Relaxed structures from a DFT study of P on Si's site at the Si core of the basal 30° Shockley partial in SiC (P63mc)

They can include metastable forms and reference structures, such as a clean host or a free molecule. Learned potentials proposed many of the starting structures, and made any amorphous part.

The defect in the dipole's cell (C448PSi447, charge +1), relaxed in r2SCAN:
896
Lattice="19.1785 -20.1684 -0.681 18.2296 20.1684 0.7312 0 0 12.3107" pbc="T T T"
Si 11.869 0.265 0.047
Si 20.817 -2.199 0.133
C 15.396 -0.33 0.087
C 17.27 -17.956 0.191
Si 20.836 -17.334 0.194
C 20.888 -15.44 0.248
C 20.896 -5.354 0.242
Si 19.105 -4.727 0.229
C 19.052 -2.834 0.159
C 24.431 -2.801 0.185
Si 15.492 -2.218 0.194
Si 26.208 -2.137 0.197
C 15.554 -15.434 0.285
Si 19.113 -14.81 0.259
C 19.142 -12.914 0.291
C 24.497 -12.927 0.313
Si 15.582 -12.287 0.325
Si 20.922 -12.288 0.291
C 15.593 -10.404 0.325
C 20.933 -10.399 0.302
Si 17.366 -9.769 0.302
Si 22.715 -9.759 0.323
C 17.363 -7.879 0.285
C 22.706 -7.861 0.317
Si 15.581 -7.259 0.299
Si 20.92 -7.241 0.284
C 15.563 -5.376 0.272
Si 13.781 -4.755 0.312
Si 24.474 -4.695 0.278
C 13.743 -2.863 0.276
Si 10.25 -2.318 0.338
C 13.807 -12.904 0.365
C 10.259 -10.391 0.428
C 26.286 -10.403 0.384
Si 12.036 -9.774 0.376
C 12.034 -7.893 0.357
Si 10.253 -7.285 0.418
Si 26.287 -7.21 0.392
C 10.25 -5.413 0.422
C 26.28 -5.3 0.359
Si 28.072 -9.767 0.451
C 28.066 -7.856 0.477
Si 8.479 -4.785 0.496
Si 29.895 -4.699 0.544
C 8.487 -2.906 0.536
C 31.672 -5.35 0.597
C 29.939 -2.801 0.604
Si 8.667 0.247 0.592
C 3.219 -2.844 0.665
Si 4.998 -2.223 0.65
Si 31.753 -2.192 0.69
C 5.073 -0.327 0.748
C 31.88 -0.296 0.836
Si 3.325 0.31 0.776
Si 35.42 0.32 0.837
Si 30.141 0.344 0.91
C 3.425 2.203 0.873
Si 7.051 2.785 0.937
C 8.847 2.115 0.989
C 30.203 2.243 1.025
Si 33.738 2.844 0.961
C 7.088 4.685 0.996
Si 5.305 5.336 0.964
Si 7.111 7.862 1.04
Si 28.479 2.971 1.142
Si 10.698 5.297 1.122
Si 32.016 5.374 1.07
C 10.685 7.212 1.124
C 28.492 4.827 1.164
Si 26.71 5.42 1.241
C 26.711 7.298 1.232
Si 12.472 7.853 1.206
Si 28.489 7.905 1.173
C 12.463 9.753 1.216
Si 24.927 10.399 1.228
C 24.929 12.281 1.224
Si 12.473 12.923 1.248
C 24.998 2.252 1.316
C 12.496 4.684 1.259
C 23.182 4.753 1.323
Si 16.077 5.35 1.328
Si 21.404 5.373 1.343
C 16.052 7.246 1.284
C 21.384 7.265 1.31
Si 17.828 7.876 1.305
Si 23.154 7.897 1.285
C 17.818 9.766 1.293
C 23.15 9.777 1.266
Si 14.249 10.39 1.262
Si 19.597 10.399 1.293
C 14.252 12.291 1.282
C 19.603 12.293 1.3
Si 17.828 12.915 1.308
Si 23.159 12.908 1.27
C 17.852 14.806 1.339
C 23.174 14.792 1.301
Si 16.081 15.438 1.339
Si 21.41 15.43 1.337
Si 25.073 0.352 1.437
C 14.341 2.19 1.423
C 19.706 2.215 1.428
Si 12.524 2.786 1.354
Si 17.918 2.837 1.427
Si 23.223 2.865 1.372
C 17.865 4.726 1.359
C 16.132 17.335 1.4
Si 17.922 17.963 1.417
C 23.342 -0.298 1.527
Si 19.807 0.321 1.535
C 18.003 19.861 1.494
C 18.059 -0.322 1.575
Si 14.453 0.299 1.601
C 19.931 -17.956 1.72
Si 18.166 -17.33 1.738
C 16.394 -2.846 1.733
C 21.729 -2.824 1.695
Si 18.15 -2.209 1.686
Si 23.5 -2.181 1.689
C 12.663 -0.351 1.695
C 18.216 -15.438 1.793
Si 16.445 -14.806 1.824
Si 21.795 -14.818 1.796
C 21.819 -12.917 1.838
Si 18.247 -12.288 1.829
Si 23.607 -12.291 1.85
C 18.26 -10.402 1.839
Si 20.036 -9.764 1.833
C 14.696 -7.881 1.848
C 20.031 -7.873 1.825
Si 18.247 -7.25 1.816
C 18.226 -5.365 1.781
C 23.581 -5.336 1.82
Si 16.441 -4.738 1.793
Si 21.782 -4.718 1.775
C 27.206 -2.722 1.816
Si 12.829 -2.233 1.808
C 16.473 -12.913 1.855
Si 12.925 -12.275 1.915
C 12.929 -10.398 1.907
C 23.609 -10.396 1.868
Si 14.7 -9.77 1.867
Si 25.396 -9.757 1.913
C 25.387 -7.848 1.92
Si 12.912 -7.265 1.884
Si 23.6 -7.228 1.86
C 12.895 -5.379 1.868
Si 11.114 -4.758 1.944
Si 27.191 -4.653 1.904
Si 9.364 -9.774 1.975
C 9.363 -7.898 1.962
Si 7.589 -7.276 2.022
Si 28.966 -7.223 2.034
C 7.598 -5.4 2.046
C 11.068 -2.832 1.951
C 28.975 -5.318 2.051
Si 5.838 -4.75 2.105
Si 7.665 -2.26 2.117
Si 29.051 -2.159 2.144
Si 32.581 -4.722 2.16
C 5.876 -2.856 2.163
C 32.632 -2.824 2.228
Si 2.347 -2.21 2.215
C 7.826 -0.367 2.195
Si 34.431 -2.201 2.266
C 2.419 -0.313 2.293
Si 0.667 0.317 2.315
Si 6.026 0.285 2.277
Si 27.634 0.55 2.347
C 34.521 -0.304 2.365
Si 32.761 0.329 2.402
C 6.125 2.175 2.444
Si 4.345 2.816 2.428
C 29.274 -0.293 2.455
C 32.846 2.22 2.496
C 4.394 4.713 2.487
Si 9.781 2.726 2.62
Si 31.092 2.861 2.566
C 9.789 4.646 2.626
C 31.127 4.751 2.615
Si 8.001 5.308 2.559
C 8.001 7.222 2.586
C 27.62 2.369 2.705
Si 29.37 5.418 2.695
C 29.38 7.296 2.705
Si 9.791 7.85 2.654
C 9.785 9.755 2.679
Si 11.57 10.393 2.746
Si 25.851 2.918 2.825
C 25.828 4.791 2.798
Si 13.396 5.329 2.8
Si 24.054 5.397 2.845
C 13.374 7.231 2.76
C 24.044 7.282 2.821
Si 15.155 7.866 2.811
Si 20.494 7.885 2.846
Si 25.818 7.904 2.778
C 15.143 9.759 2.807
C 20.486 9.771 2.83
C 25.816 9.777 2.759
Si 16.926 10.395 2.829
Si 22.262 10.403 2.81
C 11.568 12.3 2.772
C 16.931 12.292 2.843
C 22.268 12.291 2.811
Si 15.153 12.915 2.831
Si 20.495 12.915 2.839
C 11.606 2.136 2.896
C 22.356 2.229 2.93
C 15.191 4.714 2.868
C 20.527 4.736 2.894
Si 18.746 5.361 2.89
C 18.721 7.255 2.851
C 15.178 14.808 2.862
C 20.516 14.802 2.87
Si 18.749 15.435 2.888
C 18.795 17.331 2.945
C 26.054 -0.248 2.99
Si 22.446 0.335 3.046
C 17.038 2.206 2.976
Si 15.24 2.824 2.95
Si 20.577 2.848 2.953
C 15.404 -0.335 3.132
C 20.699 -0.312 3.093
Si 17.15 0.311 3.089
C 19.05 -2.835 3.24
Si 20.814 -2.198 3.213
C 17.271 -17.954 3.269
Si 20.837 -17.337 3.27
C 20.889 -15.436 3.329
Si 19.112 -14.811 3.333
C 15.564 -5.376 3.347
C 20.895 -5.358 3.323
Si 19.104 -4.728 3.308
C 13.744 -2.867 3.333
C 24.447 -2.789 3.262
Si 15.492 -2.222 3.259
Si 26.236 -2.117 3.281
Si 11.792 0.255 3.295
C 15.556 -15.433 3.364
C 13.813 -12.904 3.445
C 19.141 -12.913 3.366
C 24.484 -12.924 3.397
Si 15.588 -12.287 3.402
Si 20.91 -12.28 3.361
C 15.594 -10.404 3.401
C 20.933 -10.399 3.378
Si 17.364 -9.768 3.374
Si 22.717 -9.76 3.397
C 12.034 -7.892 3.434
C 17.364 -7.88 3.361
C 22.706 -7.865 3.394
Si 15.581 -7.259 3.376
Si 20.92 -7.245 3.361
C 26.282 -5.3 3.435
Si 13.783 -4.757 3.385
Si 24.48 -4.69 3.356
C 10.258 -10.389 3.506
C 26.286 -10.404 3.462
Si 12.036 -9.774 3.452
Si 28.073 -9.767 3.528
Si 10.252 -7.286 3.486
Si 26.287 -7.209 3.468
C 10.249 -5.416 3.492
C 28.066 -7.856 3.554
Si 8.476 -4.791 3.585
Si 29.894 -4.7 3.626
C 8.475 -2.916 3.647
Si 10.23 -2.316 3.598
C 31.672 -5.35 3.675
C 3.22 -2.843 3.737
C 29.935 -2.803 3.694
Si 5 -2.223 3.719
Si 31.748 -2.187 3.774
C 5.082 -0.326 3.792
Si 3.329 0.309 3.833
Si 8.594 0.262 3.841
C 31.86 -0.293 3.933
Si 35.422 0.32 3.915
C 3.427 2.203 3.947
Si 30.101 0.352 4.005
Si 7.037 2.801 4.022
Si 33.738 2.845 4.039
Si 5.299 5.34 4.041
C 8.811 2.139 4.085
C 30.205 2.24 4.109
C 7.079 4.696 4.075
Si 32.018 5.374 4.148
Si 7.11 7.862 4.12
C 10.218 -0.506 4.16
Si 28.474 2.928 4.229
C 28.487 4.803 4.245
Si 10.7 5.297 4.197
C 10.689 7.212 4.2
C 12.502 4.688 4.33
Si 26.712 5.415 4.319
C 26.711 7.295 4.31
Si 12.474 7.853 4.283
Si 28.487 7.907 4.251
C 12.464 9.753 4.294
C 23.15 9.777 4.344
Si 14.249 10.39 4.339
Si 24.927 10.4 4.305
C 24.93 12.282 4.3
Si 12.473 12.923 4.326
Si 23.159 12.909 4.346
C 24.998 2.261 4.39
Si 12.538 2.796 4.425
Si 23.224 2.866 4.447
C 17.864 4.725 4.437
C 23.182 4.754 4.4
Si 16.076 5.349 4.406
Si 21.404 5.374 4.42
C 16.051 7.245 4.362
C 21.384 7.265 4.387
Si 17.828 7.876 4.382
Si 23.154 7.897 4.362
C 17.818 9.766 4.37
Si 19.597 10.399 4.371
C 14.252 12.291 4.36
C 19.603 12.293 4.378
Si 17.828 12.915 4.386
C 17.852 14.805 4.417
C 23.174 14.793 4.374
Si 16.081 15.438 4.416
Si 21.41 15.431 4.412
Si 25.112 0.37 4.498
C 14.357 2.191 4.495
C 19.704 2.215 4.507
Si 17.915 2.836 4.506
C 16.132 17.334 4.477
Si 17.922 17.962 4.494
C 23.362 -0.29 4.587
Si 19.797 0.32 4.614
C 18.003 19.86 4.573
C 18.042 -0.321 4.656
Si 14.537 0.297 4.663
C 19.933 -17.961 4.796
Si 18.167 -17.333 4.816
C 16.384 -2.844 4.811
C 21.734 -2.822 4.77
Si 18.143 -2.208 4.765
Si 23.505 -2.174 4.762
C 12.848 -0.366 4.751
C 18.22 -15.433 4.873
Si 16.445 -14.808 4.903
Si 21.784 -14.828 4.882
C 16.485 -12.913 4.941
Si 18.254 -12.28 4.897
Si 23.62 -12.283 4.939
C 18.259 -10.402 4.917
C 23.611 -10.396 4.946
Si 14.705 -9.775 4.944
Si 20.029 -9.773 4.9
C 14.706 -7.894 4.925
C 20.033 -7.885 4.908
Si 18.244 -7.253 4.895
Si 23.599 -7.231 4.935
C 12.929 -5.418 4.945
C 18.224 -5.368 4.859
C 23.581 -5.339 4.895
Si 16.436 -4.737 4.871
Si 21.784 -4.716 4.852
C 27.197 -2.732 4.897
Si 12.874 -2.26 4.882
C 21.786 -12.893 4.959
Si 12.925 -12.274 4.992
C 12.93 -10.396 4.985
Si 25.402 -9.755 4.991
C 9.366 -7.89 5.041
C 25.387 -7.848 4.998
Si 12.929 -7.285 4.961
Si 11.154 -4.837 5.018
Si 27.189 -4.657 4.982
C 11.168 -3.008 5.021
Si 9.365 -9.77 5.054
Si 7.588 -7.278 5.102
Si 28.966 -7.224 5.112
C 7.59 -5.405 5.126
C 28.972 -5.322 5.13
Si 5.829 -4.756 5.184
Si 32.583 -4.724 5.237
C 5.843 -2.869 5.243
Si 7.602 -2.251 5.199
Si 29.022 -2.148 5.223
C 32.636 -2.827 5.303
Si 2.354 -2.211 5.293
Si 34.433 -2.202 5.343
C 7.614 -0.356 5.296
C 2.437 -0.313 5.369
C 34.527 -0.305 5.44
Si 0.674 0.313 5.392
Si 5.928 0.302 5.368
C 29.161 -0.262 5.516
Si 32.773 0.33 5.471
C 6.099 2.191 5.524
Si 4.332 2.828 5.508
C 32.849 2.221 5.573
Si 31.095 2.863 5.64
C 4.383 4.728 5.566
Si 8.004 5.309 5.635
Si 9.8 2.739 5.687
C 9.795 4.653 5.702
C 31.128 4.752 5.692
C 8.006 7.222 5.662
Si 9.795 7.849 5.73
C 27.591 2.372 5.778
Si 29.371 5.421 5.764
C 13.373 7.229 5.839
C 29.38 7.297 5.779
C 9.786 9.755 5.757
C 25.817 9.78 5.836
Si 11.571 10.393 5.823
C 11.569 12.3 5.85
C 10.244 -0.515 5.9
Si 25.836 2.929 5.9
C 15.189 4.713 5.949
C 25.822 4.798 5.878
Si 13.394 5.326 5.88
Si 24.051 5.401 5.923
C 18.721 7.255 5.928
C 24.043 7.285 5.899
Si 15.154 7.865 5.889
Si 20.494 7.885 5.924
Si 25.818 7.905 5.854
C 15.143 9.759 5.885
C 20.486 9.771 5.908
Si 16.926 10.394 5.907
Si 22.263 10.403 5.888
C 16.931 12.291 5.92
C 22.269 12.293 5.889
Si 15.153 12.915 5.908
Si 20.496 12.915 5.917
C 15.179 14.807 5.94
C 20.518 14.803 5.948
C 25.947 -0.286 6.046
C 11.637 2.155 5.956
C 22.36 2.229 6.007
Si 15.236 2.823 6.031
Si 20.579 2.847 6.03
C 20.528 4.736 5.971
Si 18.746 5.361 5.967
Si 18.75 15.436 5.965
C 18.798 17.332 6.023
Si 22.457 0.336 6.114
Si 27.589 0.554 6.142
C 17.035 2.206 6.058
C 15.396 -0.331 6.243
C 20.707 -0.313 6.166
Si 11.869 0.265 6.203
Si 17.146 0.312 6.187
C 17.27 -17.955 6.346
Si 20.834 -17.348 6.349
C 19.052 -2.836 6.314
C 24.431 -2.802 6.34
Si 15.492 -2.219 6.349
Si 20.817 -2.199 6.289
C 20.887 -15.451 6.403
C 15.554 -15.434 6.441
Si 19.122 -14.825 6.414
C 19.203 -12.893 6.445
P 20.925 -12.287 6.447
C 17.362 -7.881 6.44
Si 20.919 -7.243 6.439
C 15.563 -5.376 6.427
C 20.897 -5.358 6.397
Si 19.105 -4.729 6.385
Si 24.474 -4.696 6.433
C 13.743 -2.863 6.432
Si 26.208 -2.137 6.352
C 13.81 -12.904 6.52
C 24.503 -12.925 6.469
Si 15.584 -12.285 6.481
C 20.931 -10.462 6.457
C 15.593 -10.404 6.481
C 26.288 -10.403 6.539
Si 12.035 -9.773 6.532
Si 17.363 -9.768 6.457
Si 22.732 -9.767 6.479
C 12.034 -7.892 6.512
C 22.699 -7.874 6.472
Si 15.579 -7.259 6.454
Si 26.287 -7.209 6.548
C 26.28 -5.3 6.514
Si 13.781 -4.755 6.468
Si 10.25 -2.318 6.493
C 10.258 -10.391 6.583
Si 28.075 -9.766 6.606
C 28.066 -7.856 6.632
Si 10.252 -7.285 6.573
C 10.25 -5.413 6.577
Si 8.479 -4.785 6.651
Si 29.895 -4.698 6.699
C 8.487 -2.905 6.691
Si 8.667 0.247 6.747
C 31.672 -5.35 6.752
C 3.219 -2.844 6.821
C 29.939 -2.801 6.759
Si 4.998 -2.223 6.805
Si 31.753 -2.192 6.845
C 5.073 -0.327 6.903
Si 3.325 0.307 6.931
C 31.88 -0.297 6.992
Si 35.42 0.319 6.992
C 3.425 2.202 7.028
Si 30.141 0.344 7.065
C 8.846 2.116 7.144
Si 7.051 2.786 7.093
Si 33.737 2.843 7.116
Si 5.307 5.337 7.119
C 30.202 2.242 7.181
C 7.088 4.686 7.151
Si 32.016 5.374 7.225
Si 7.12 7.863 7.196
Si 28.479 2.971 7.298
C 28.491 4.827 7.319
Si 10.699 5.297 7.278
C 10.688 7.212 7.279
Si 28.488 7.905 7.328
C 12.497 4.684 7.414
Si 26.71 5.42 7.396
C 16.052 7.246 7.439
C 26.71 7.298 7.388
Si 12.474 7.853 7.361
Si 23.154 7.897 7.44
C 12.464 9.754 7.371
C 17.818 9.766 7.448
C 23.15 9.777 7.422
Si 14.249 10.39 7.417
Si 19.597 10.399 7.448
Si 24.926 10.399 7.383
C 14.253 12.291 7.437
C 24.929 12.281 7.379
Si 12.473 12.923 7.404
Si 23.158 12.908 7.425
C 24.998 2.252 7.471
Si 12.525 2.786 7.509
Si 23.223 2.865 7.527
C 17.865 4.726 7.514
C 23.182 4.753 7.478
Si 16.078 5.35 7.483
Si 21.404 5.373 7.498
C 21.384 7.265 7.465
Si 17.828 7.876 7.46
C 19.603 12.293 7.455
Si 17.828 12.915 7.464
C 17.852 14.806 7.495
C 23.174 14.792 7.456
Si 16.081 15.438 7.494
Si 21.41 15.43 7.492
Si 25.073 0.352 7.592
C 14.341 2.189 7.578
C 19.706 2.215 7.583
Si 17.918 2.837 7.582
C 16.131 17.334 7.555
Si 17.921 17.962 7.572
C 18.002 19.86 7.65
C 18.06 -0.322 7.73
C 23.342 -0.299 7.682
Si 19.807 0.321 7.69
Si 18.15 -2.209 7.842
Si 23.5 -2.181 7.844
C 12.663 -0.351 7.85
Si 14.453 0.299 7.756
C 19.93 -17.959 7.875
Si 18.166 -17.331 7.892
C 18.219 -15.432 7.945
Si 21.787 -14.833 7.943
C 21.786 -12.896 7.93
C 18.228 -5.369 7.936
Si 16.441 -4.739 7.948
Si 21.782 -4.718 7.93
C 16.395 -2.848 7.888
C 21.729 -2.825 7.85
Si 16.445 -14.807 7.977
C 16.485 -12.913 8.002
Si 18.253 -12.279 8.005
Si 23.619 -12.283 7.996
C 18.259 -10.402 7.995
C 23.61 -10.397 8.025
Si 14.7 -9.769 8.023
Si 20.029 -9.773 8.009
C 14.695 -7.881 8.003
C 20.035 -7.885 7.974
Si 12.912 -7.265 8.039
Si 18.246 -7.254 7.971
Si 23.598 -7.231 8.018
C 12.895 -5.379 8.023
C 23.58 -5.339 7.973
C 27.206 -2.722 7.971
Si 12.829 -2.234 7.963
Si 12.924 -12.274 8.069
C 12.929 -10.398 8.062
Si 9.364 -9.774 8.131
Si 25.401 -9.756 8.07
C 9.363 -7.898 8.118
C 25.387 -7.849 8.075
Si 11.113 -4.758 8.1
Si 27.192 -4.653 8.059
C 11.068 -2.832 8.107
Si 7.589 -7.276 8.178
Si 28.967 -7.223 8.19
C 7.598 -5.4 8.201
C 28.975 -5.318 8.207
Si 5.838 -4.75 8.261
Si 32.581 -4.722 8.315
C 5.876 -2.856 8.319
Si 7.665 -2.259 8.273
Si 29.051 -2.159 8.299
C 32.631 -2.825 8.383
Si 2.347 -2.211 8.371
Si 34.431 -2.202 8.422
C 7.825 -0.366 8.351
C 2.419 -0.313 8.448
Si 6.025 0.286 8.432
C 34.521 -0.305 8.52
Si 0.666 0.314 8.471
Si 27.634 0.55 8.503
C 29.274 -0.293 8.61
Si 32.761 0.328 8.557
C 6.123 2.177 8.599
Si 4.343 2.816 8.584
C 4.39 4.72 8.641
C 32.845 2.22 8.651
Si 31.091 2.861 8.721
Si 8.002 5.308 8.715
C 8.006 7.222 8.74
Si 9.782 2.726 8.775
C 9.79 4.646 8.781
C 31.126 4.75 8.77
Si 29.369 5.418 8.85
Si 9.795 7.85 8.809
C 9.786 9.755 8.835
C 27.62 2.368 8.861
C 13.374 7.231 8.916
C 29.379 7.296 8.859
Si 25.818 7.904 8.933
C 25.816 9.777 8.914
Si 11.571 10.393 8.901
C 11.569 12.3 8.928
Si 25.851 2.918 8.98
C 15.191 4.714 9.023
C 20.527 4.736 9.049
C 25.828 4.791 8.954
Si 13.396 5.329 8.955
Si 18.746 5.361 9.046
Si 24.054 5.397 9.001
C 18.721 7.255 9.006
C 24.044 7.282 8.977
Si 15.155 7.866 8.966
Si 20.494 7.885 9.002
C 15.144 9.759 8.962
C 20.486 9.771 8.985
Si 16.926 10.395 8.985
Si 22.262 10.403 8.965
C 16.931 12.292 8.998
C 22.268 12.291 8.967
Si 15.153 12.915 8.986
Si 20.495 12.915 8.995
C 15.178 14.808 9.018
C 20.516 14.802 9.026
Si 18.749 15.435 9.043
C 26.054 -0.248 9.146
C 11.606 2.136 9.051
C 17.038 2.206 9.131
C 22.356 2.229 9.086
Si 15.24 2.824 9.105
Si 20.577 2.848 9.108
C 18.794 17.331 9.101
C 20.699 -0.312 9.248
Si 17.15 0.311 9.244
Si 22.446 0.335 9.202
C 15.404 -0.335 9.287
C 17.271 -17.953 9.422
Si 20.837 -17.336 9.425
C 19.05 -2.836 9.395
C 24.447 -2.789 9.416
Si 15.492 -2.222 9.414
Si 20.814 -2.199 9.368
Si 26.236 -2.118 9.436
C 15.555 -15.432 9.516
C 20.889 -15.435 9.478
Si 19.112 -14.811 9.494
C 19.14 -12.913 9.526
C 24.484 -12.924 9.54
Si 20.91 -12.28 9.531
C 20.932 -10.399 9.536
Si 17.364 -9.768 9.539
C 17.364 -7.88 9.516
Si 15.581 -7.259 9.532
Si 20.92 -7.245 9.518
C 15.564 -5.376 9.502
C 20.895 -5.358 9.475
Si 13.782 -4.757 9.54
Si 19.104 -4.728 9.464
Si 24.479 -4.69 9.51
C 13.744 -2.867 9.489
Si 11.792 0.255 9.451
C 13.812 -12.903 9.595
Si 15.588 -12.287 9.556
C 15.594 -10.404 9.554
C 26.286 -10.404 9.617
Si 12.036 -9.774 9.608
Si 22.717 -9.76 9.561
C 12.034 -7.892 9.589
C 22.706 -7.865 9.551
Si 10.252 -7.286 9.641
Si 26.287 -7.209 9.625
C 10.249 -5.416 9.648
C 26.282 -5.3 9.59
C 10.258 -10.389 9.661
Si 28.073 -9.767 9.684
C 28.066 -7.856 9.709
Si 8.476 -4.791 9.74
C 31.672 -5.35 9.83
Si 29.894 -4.7 9.782
C 8.475 -2.916 9.802
C 29.935 -2.803 9.849
Si 10.23 -2.316 9.753
C 3.22 -2.843 9.892
Si 5 -2.223 9.875
Si 31.748 -2.187 9.93
C 5.082 -0.326 9.947
Si 3.329 0.309 9.989
Si 8.594 0.262 9.997
C 31.86 -0.293 10.088
Si 35.422 0.32 10.07
C 3.427 2.203 10.102
Si 30.101 0.352 10.161
C 8.811 2.139 10.24
Si 7.037 2.801 10.178
Si 33.738 2.845 10.193
C 7.079 4.696 10.229
Si 5.299 5.34 10.199
C 10.218 -0.506 10.315
C 30.205 2.24 10.265
Si 32.018 5.374 10.301
Si 7.11 7.861 10.27
Si 28.474 2.927 10.384
C 28.487 4.803 10.4
Si 10.7 5.297 10.352
C 10.689 7.212 10.356
Si 12.474 7.853 10.439
Si 28.487 7.907 10.406
C 12.464 9.753 10.449
C 24.998 2.261 10.545
C 12.502 4.688 10.485
Si 26.712 5.415 10.474
C 16.051 7.245 10.517
C 21.384 7.265 10.543
C 26.711 7.295 10.465
Si 17.828 7.876 10.538
Si 23.154 7.897 10.517
C 17.818 9.766 10.526
C 23.15 9.777 10.499
Si 14.249 10.39 10.495
Si 19.597 10.399 10.526
Si 24.927 10.4 10.461
C 14.252 12.291 10.515
C 19.603 12.293 10.533
C 24.93 12.282 10.456
Si 12.473 12.923 10.481
Si 17.828 12.915 10.542
Si 23.159 12.909 10.501
C 23.174 14.793 10.529
C 14.357 2.191 10.65
Si 12.538 2.796 10.581
Si 23.224 2.866 10.602
C 17.864 4.725 10.592
C 23.182 4.754 10.555
Si 16.076 5.348 10.562
Si 21.405 5.374 10.575
C 17.852 14.805 10.573
Si 16.081 15.438 10.572
Si 21.41 15.431 10.568
C 16.132 17.334 10.633
C 23.363 -0.29 10.742
Si 25.112 0.37 10.653
C 19.704 2.215 10.662
Si 17.915 2.835 10.661
Si 17.922 17.962 10.65
C 18.002 19.86 10.729
C 18.042 -0.321 10.811
Si 14.537 0.298 10.818
Si 19.797 0.32 10.77
C 21.733 -2.822 10.925
Si 18.143 -2.208 10.92
Si 23.505 -2.174 10.916
C 12.848 -0.366 10.907
C 19.934 -17.957 10.951
Si 18.167 -17.331 10.971
C 18.217 -15.439 11.025
Si 21.792 -14.815 11.031
C 18.222 -5.364 11.014
C 23.582 -5.336 11.048
Si 16.436 -4.736 11.027
Si 21.784 -4.716 11.007
C 16.383 -2.843 10.967
Si 12.874 -2.26 11.037
Si 16.445 -14.806 11.057
C 16.472 -12.912 11.088
C 21.817 -12.915 11.051
Si 12.925 -12.274 11.146
Si 18.247 -12.287 11.073
Si 23.606 -12.291 11.084
C 12.93 -10.397 11.139
C 18.259 -10.401 11.073
C 23.609 -10.397 11.102
Si 14.705 -9.776 11.101
Si 20.035 -9.764 11.076
Si 25.396 -9.757 11.147
C 14.707 -7.894 11.08
C 20.03 -7.873 11.057
Si 12.929 -7.285 11.117
Si 18.245 -7.25 11.05
Si 23.6 -7.228 11.093
C 12.929 -5.419 11.1
Si 27.189 -4.657 11.137
C 27.197 -2.732 11.052
Si 9.366 -9.77 11.209
C 9.366 -7.891 11.196
C 25.388 -7.848 11.153
Si 11.154 -4.837 11.174
C 11.168 -3.008 11.176
Si 7.588 -7.278 11.257
Si 28.966 -7.225 11.267
C 7.59 -5.405 11.281
C 28.972 -5.322 11.285
Si 5.829 -4.756 11.339
Si 32.583 -4.723 11.392
C 5.843 -2.869 11.398
Si 7.602 -2.252 11.354
Si 2.354 -2.21 11.448
Si 29.022 -2.148 11.378
C 32.636 -2.827 11.459
Si 34.433 -2.201 11.498
C 7.614 -0.357 11.451
C 2.438 -0.312 11.524
Si 0.675 0.316 11.548
Si 5.929 0.301 11.524
C 34.527 -0.305 11.595
Si 32.773 0.33 11.626
C 29.161 -0.262 11.671
C 6.1 2.189 11.68
C 32.849 2.222 11.728
Si 4.335 2.828 11.665
C 4.387 4.72 11.72
Si 9.8 2.739 11.842
Si 31.096 2.863 11.795
C 31.129 4.752 11.846
Si 8.002 5.309 11.791
C 8.001 7.222 11.816
C 27.591 2.373 11.934
C 9.795 4.653 11.857
Si 29.372 5.421 11.919
C 29.38 7.297 11.933
Si 9.792 7.849 11.885
C 9.785 9.755 11.912
C 25.822 4.798 12.033
Si 13.393 5.326 12.036
C 13.372 7.229 11.995
Si 15.154 7.865 12.044
Si 25.818 7.905 12.01
C 15.143 9.759 12.04
C 25.817 9.78 11.992
Si 11.57 10.393 11.979
Si 22.263 10.403 12.043
C 11.568 12.3 12.005
C 22.269 12.293 12.044
C 10.245 -0.515 12.055
C 11.637 2.155 12.111
Si 25.837 2.929 12.055
C 15.189 4.713 12.104
C 20.528 4.736 12.126
Si 18.746 5.361 12.123
Si 24.051 5.401 12.078
C 18.722 7.255 12.083
C 24.043 7.285 12.054
Si 20.494 7.885 12.08
C 20.486 9.771 12.063
Si 16.926 10.394 12.062
C 16.931 12.291 12.076
Si 15.153 12.915 12.064
Si 20.496 12.915 12.072
C 15.179 14.807 12.095
C 20.518 14.803 12.103
Si 18.75 15.436 12.121
C 25.947 -0.285 12.202
C 17.035 2.206 12.213
C 22.36 2.229 12.163
Si 15.236 2.823 12.186
Si 20.579 2.847 12.185
C 18.798 17.332 12.178
C 20.708 -0.312 12.321
Si 17.146 0.312 12.342
Si 22.457 0.335 12.269
Si 27.589 0.554 12.297
